Relaxed structures: AgAl with Ni on 1 of 10 Ag sites and Zn on 1 of 10 Al sites

The cell and atoms relaxed within their starting symmetry. The learned potential PET-MAD chose the sites of any additives.

The crystal (Ag9Al9NiZn), relaxed in r2SCAN:
20
Lattice="5.0297 -0.0069 -0.0038 2.5059 7.2237 0.002 1.6681 2.8946 8.8665" pbc="T T T"
Al 0.858 1.453 1.084
Al 3.344 2.874 1.077
Al 5.837 4.337 1.061
Al 3.35 5.79 1.086
Al 5.882 7.207 1.1
Ag 5.017 2.893 3.237
Ag 2.499 4.329 3.244
Ag 2.51 1.415 3.299
Ag 5.019 5.807 3.298
Ag 7.588 7.218 3.306
Ag 1.67 2.841 5.602
Ag 4.181 4.38 5.6
Ag 6.692 5.797 5.6
Ag 6.682 8.643 5.6
Ni 4.165 7.234 5.848
Al 5.872 4.311 7.741
Al 3.348 5.828 7.691
Al 5.776 7.23 7.69
Al 8.381 8.621 7.689
Zn 3.365 2.907 7.795
